Relaxed surfaces of Pd16B3 (C2/c)

Miller indices refer to the conventional cell with roughly a = 16.2 Å, b = 8.1 Å, c = 9.0 Å, beta = 116.7°. A slab's termination, or an adsorbate's site, needn't be the most stable one. Unless it was free, the lattice is the bulk crystal's, which may come from another functional.

A (010) slab with O added as an adsorbate (18 B, 1 O and 96 Pd atoms), relaxed in r2SCAN with the first 57 atoms held:
115
Lattice="9.0086 0 0 1.7128 14.4672 0 0 0 24.5599" pbc="T T F"
Pd 7.629 2.675 5.886
Pd 7.597 11.793 5.886
Pd 4.076 0.895 5.992
Pd 1.333 1.794 6.005
B 3.144 2.713 6.003
Pd 4.953 3.638 5.996
Pd 2.225 4.533 6.002
Pd 8.529 5.405 5.988
Pd 5.795 6.325 6.007
Pd 3.109 7.234 5.956
B 7.613 7.234 6.014
Pd 9.43 8.142 6.007
Pd 6.697 9.062 5.988
Pd 3.992 9.934 6.002
Pd 10.273 10.83 5.996
B 3.073 11.754 6.003
Pd 4.884 12.673 6.005
Pd 2.141 13.573 5.992
Pd 6.756 0 6.072
B 7.669 2.646 7.878
B 7.556 11.822 7.878
Pd 2.252 0 7.968
Pd 8.595 0.838 7.987
Pd 5.806 1.788 7.985
Pd 0.468 3.625 7.963
Pd 6.73 4.534 7.969
Pd 4.043 5.394 7.992
Pd 1.262 6.3 7.983
B 3.109 7.234 7.978
Pd 4.955 8.168 7.983
Pd 2.174 9.073 7.992
Pd 8.495 9.933 7.969
Pd 5.749 10.842 7.963
Pd 9.419 12.679 7.985
Pd 6.63 13.629 7.987
Pd 3.142 2.713 8.067
Pd 7.613 7.234 8.071
Pd 3.075 11.755 8.067
Pd 2.22 4.528 9.945
Pd 3.997 9.94 9.945
B 2.252 0 10.029
Pd 6.756 0 9.973
Pd 4.096 0.93 10.032
Pd 1.325 1.84 10.014
Pd 7.646 2.693 10.022
Pd 4.891 3.6 10.03
Pd 8.563 5.439 10.028
Pd 5.783 6.383 10.024
Pd 9.443 8.084 10.024
Pd 6.663 9.029 10.028
Pd 1.326 10.867 10.03
Pd 7.58 11.775 10.022
Pd 4.892 12.627 10.014
Pd 2.121 13.537 10.032
B 6.704 4.571 10.085
Pd 3.109 7.234 10.051
B 8.522 9.897 10.085
B 6.755 0.006 12.026
Pd 8.6 0.934 12.021
Pd 5.831 1.848 12.037
Pd 3.147 2.697 12.034
Pd 9.394 3.607 12.026
B 2.197 4.571 11.978
Pd 7.614 7.239 11.999
B 4.019 9.889 11.97
Pd 5.83 10.866 12.022
Pd 3.073 11.77 12.027
Pd 9.394 12.636 12.032
Pd 6.625 13.542 12.022
Pd 2.252 -0.001 12.081
Pd 6.714 4.532 12.114
Pd 4.047 5.457 12.054
Pd 1.294 6.393 12.058
Pd 4.919 8.071 12.059
Pd 2.171 9.006 12.052
Pd 8.513 9.949 12.105
Pd 7.657 2.711 13.979
Pd 6.697 9.098 14.038
Pd 7.577 11.769 13.979
Pd 6.758 0.007 14.085
Pd 4.092 0.835 14.061
Pd 1.308 1.78 14.057
Pd 4.989 3.613 14.09
Pd 2.234 4.536 14.09
Pd 8.546 5.406 14.056
Pd 5.764 6.302 14.074
B 7.608 7.252 14.066
Pd 9.466 8.174 14.077
Pd 3.99 9.934 14.082
Pd 10.242 10.867 14.071
Pd 4.911 12.68 14.06
Pd 2.125 13.631 14.059
B 3.165 2.647 14.18
Pd 3.099 7.211 14.16
B 3.051 11.822 14.172
Pd 5.843 1.791 16.044
B 7.663 2.687 16.049
Pd 0.464 3.596 16.048
Pd 6.776 4.518 16.038
Pd 4.109 5.238 16.05
Pd 1.163 6.25 16.028
Pd 4.945 8.182 15.999
Pd 2.198 9.114 16.028
Pd 8.5 9.952 16.045
B 7.574 11.767 16.047
Pd 9.384 12.684 16.044
Pd 3.962 14.452 15.981
Pd 8.589 0.872 16.063
Pd 7.582 7.261 16.084
Pd 5.772 10.846 16.054
Pd 6.643 13.587 16.06
Pd 3.124 2.613 16.174
Pd 3.083 11.808 16.166
B 3.156 7.393 16.593
O 2.866 6.453 17.449

A (010) slab with O added as an adsorbate (18 B, 1 O and 96 Pd atoms), relaxed in r2SCAN with the first 57 atoms held:
115
Lattice="9.0086 0 0 1.7128 14.4672 0 0 0 24.5599" pbc="T T F"
Pd 7.629 2.675 5.886
Pd 7.597 11.793 5.886
Pd 4.076 0.895 5.992
Pd 1.333 1.794 6.005
B 3.144 2.713 6.003
Pd 4.953 3.638 5.996
Pd 2.225 4.533 6.002
Pd 8.529 5.405 5.988
Pd 5.795 6.325 6.007
Pd 3.109 7.234 5.956
B 7.613 7.234 6.014
Pd 9.43 8.142 6.007
Pd 6.697 9.062 5.988
Pd 3.992 9.934 6.002
Pd 10.273 10.83 5.996
B 3.073 11.754 6.003
Pd 4.884 12.673 6.005
Pd 2.141 13.573 5.992
Pd 6.756 0 6.072
B 7.669 2.646 7.878
B 7.556 11.822 7.878
Pd 2.252 0 7.968
Pd 8.595 0.838 7.987
Pd 5.806 1.788 7.985
Pd 0.468 3.625 7.963
Pd 6.73 4.534 7.969
Pd 4.043 5.394 7.992
Pd 1.262 6.3 7.983
B 3.109 7.234 7.978
Pd 4.955 8.168 7.983
Pd 2.174 9.073 7.992
Pd 8.495 9.933 7.969
Pd 5.749 10.842 7.963
Pd 9.419 12.679 7.985
Pd 6.63 13.629 7.987
Pd 3.142 2.713 8.067
Pd 7.613 7.234 8.071
Pd 3.075 11.755 8.067
Pd 2.22 4.528 9.945
Pd 3.997 9.94 9.945
B 2.252 0 10.029
Pd 6.756 0 9.973
Pd 4.096 0.93 10.032
Pd 1.325 1.84 10.014
Pd 7.646 2.693 10.022
Pd 4.891 3.6 10.03
Pd 8.563 5.439 10.028
Pd 5.783 6.383 10.024
Pd 9.443 8.084 10.024
Pd 6.663 9.029 10.028
Pd 1.326 10.867 10.03
Pd 7.58 11.775 10.022
Pd 4.892 12.627 10.014
Pd 2.121 13.537 10.032
B 6.704 4.571 10.085
Pd 3.109 7.234 10.051
B 8.522 9.897 10.085
B 6.756 0 12.027
Pd 8.601 0.931 12.028
Pd 5.827 1.838 12.045
Pd 3.141 2.693 12.033
Pd 9.393 3.604 12.03
B 2.197 4.569 11.974
Pd 4.051 5.448 12.033
Pd 1.283 6.386 12.039
Pd 7.613 7.234 12.003
Pd 4.934 8.082 12.039
Pd 2.167 9.019 12.033
B 4.02 9.898 11.974
Pd 5.833 10.863 12.03
Pd 3.076 11.774 12.033
Pd 9.399 12.629 12.045
Pd 6.625 13.536 12.028
Pd 2.252 0 12.087
Pd 6.718 4.525 12.112
Pd 8.507 9.942 12.112
Pd 7.643 2.715 13.984
Pd 3.109 7.234 14.012
Pd 7.583 11.752 13.984
Pd 6.756 0 14.089
Pd 4.087 0.834 14.074
Pd 1.301 1.797 14.076
Pd 4.967 3.625 14.088
Pd 2.228 4.546 14.086
Pd 8.539 5.395 14.063
Pd 5.757 6.304 14.062
B 7.613 7.234 14.078
Pd 9.469 8.163 14.062
Pd 6.687 9.072 14.063
Pd 3.989 9.921 14.086
Pd 10.259 10.843 14.088
Pd 4.916 12.67 14.076
Pd 2.13 13.633 14.074
B 3.163 2.648 14.176
B 3.054 11.82 14.176
Pd 2.252 0 15.983
Pd 5.841 1.792 16.041
B 7.645 2.731 16.046
Pd 6.701 4.538 16.049
Pd 3.989 5.459 16.014
Pd 1.348 6.368 15.987
Pd 4.869 8.099 15.987
Pd 2.228 9.009 16.014
Pd 8.524 9.929 16.049
B 7.58 11.737 16.046
Pd 9.385 12.675 16.041
Pd 8.577 0.91 16.059
Pd 0.436 3.669 16.056
Pd 7.613 7.234 16.095
Pd 5.781 10.799 16.056
Pd 6.648 13.557 16.059
Pd 3.137 2.698 16.167
Pd 3.081 11.769 16.167
B 3.109 7.234 17.016
O 3.109 7.234 18.268

A (010) slab (18 B and 96 Pd atoms), relaxed in r2SCAN with the first 57 atoms held:
114
Lattice="9.0086 0 0 1.7128 14.4672 0 0 0 24.5599" pbc="T T F"
Pd 7.629 2.675 5.886
Pd 7.597 11.793 5.886
Pd 4.076 0.895 5.992
Pd 1.333 1.794 6.005
B 3.144 2.713 6.003
Pd 4.953 3.638 5.996
Pd 2.225 4.533 6.002
Pd 8.529 5.405 5.988
Pd 5.795 6.325 6.007
Pd 3.109 7.234 5.956
B 7.613 7.234 6.014
Pd 9.43 8.142 6.007
Pd 6.697 9.062 5.988
Pd 3.992 9.934 6.002
Pd 10.273 10.83 5.996
B 3.073 11.754 6.003
Pd 4.884 12.673 6.005
Pd 2.141 13.573 5.992
Pd 6.756 0 6.072
B 7.669 2.646 7.878
B 7.556 11.822 7.878
Pd 2.252 0 7.968
Pd 8.595 0.838 7.987
Pd 5.806 1.788 7.985
Pd 0.468 3.625 7.963
Pd 6.73 4.534 7.969
Pd 4.043 5.394 7.992
Pd 1.262 6.3 7.983
B 3.109 7.234 7.978
Pd 4.955 8.168 7.983
Pd 2.174 9.073 7.992
Pd 8.495 9.933 7.969
Pd 5.749 10.842 7.963
Pd 9.419 12.679 7.985
Pd 6.63 13.629 7.987
Pd 3.142 2.713 8.067
Pd 7.613 7.234 8.071
Pd 3.075 11.755 8.067
Pd 2.22 4.528 9.945
Pd 3.997 9.94 9.945
B 2.252 0 10.029
Pd 6.756 0 9.973
Pd 4.096 0.93 10.032
Pd 1.325 1.84 10.014
Pd 7.646 2.693 10.022
Pd 4.891 3.6 10.03
Pd 8.563 5.439 10.028
Pd 5.783 6.383 10.024
Pd 9.443 8.084 10.024
Pd 6.663 9.029 10.028
Pd 1.326 10.867 10.03
Pd 7.58 11.775 10.022
Pd 4.892 12.627 10.014
Pd 2.121 13.537 10.032
B 6.704 4.571 10.085
Pd 3.109 7.234 10.051
B 8.522 9.897 10.085
B 6.757 0.001 12.028
Pd 8.601 0.931 12.027
Pd 5.829 1.842 12.046
Pd 3.143 2.694 12.033
Pd 9.397 3.601 12.03
B 2.198 4.572 11.974
Pd 4.057 5.44 12.029
Pd 1.278 6.386 12.035
Pd 7.613 7.235 12.006
Pd 4.939 8.084 12.034
Pd 2.16 9.03 12.029
B 4.019 9.898 11.974
Pd 5.829 10.869 12.03
Pd 3.074 11.776 12.033
Pd 9.397 12.628 12.046
Pd 6.626 13.539 12.027
Pd 2.252 0.001 12.085
Pd 6.725 4.527 12.114
Pd 8.501 9.943 12.114
Pd 7.648 2.715 13.988
Pd 3.109 7.236 13.983
Pd 7.578 11.757 13.987
Pd 6.757 0.003 14.09
Pd 4.091 0.838 14.071
Pd 1.305 1.791 14.071
Pd 4.972 3.63 14.093
Pd 2.228 4.538 14.09
Pd 8.548 5.397 14.064
Pd 5.767 6.301 14.072
B 7.613 7.236 14.08
Pd 9.458 8.17 14.072
Pd 6.679 9.075 14.064
Pd 3.99 9.934 14.09
Pd 10.254 10.842 14.093
Pd 4.912 12.681 14.071
Pd 2.127 13.634 14.071
B 3.167 2.649 14.176
B 3.05 11.823 14.176
Pd 2.252 0.003 15.986
Pd 5.843 1.798 16.046
Pd 1.292 6.329 16.047
B 3.109 7.238 16.039
Pd 4.926 8.144 16.047
Pd 9.383 12.675 16.046
Pd 8.579 0.897 16.062
B 7.653 2.72 16.053
Pd 0.452 3.641 16.059
Pd 6.732 4.538 16.054
Pd 4.023 5.408 16.068
Pd 7.614 7.237 16.101
Pd 2.194 9.066 16.067
Pd 8.493 9.935 16.055
Pd 5.766 10.832 16.059
B 7.574 11.753 16.053
Pd 6.648 13.576 16.062
Pd 3.129 2.676 16.17
Pd 3.088 11.797 16.17
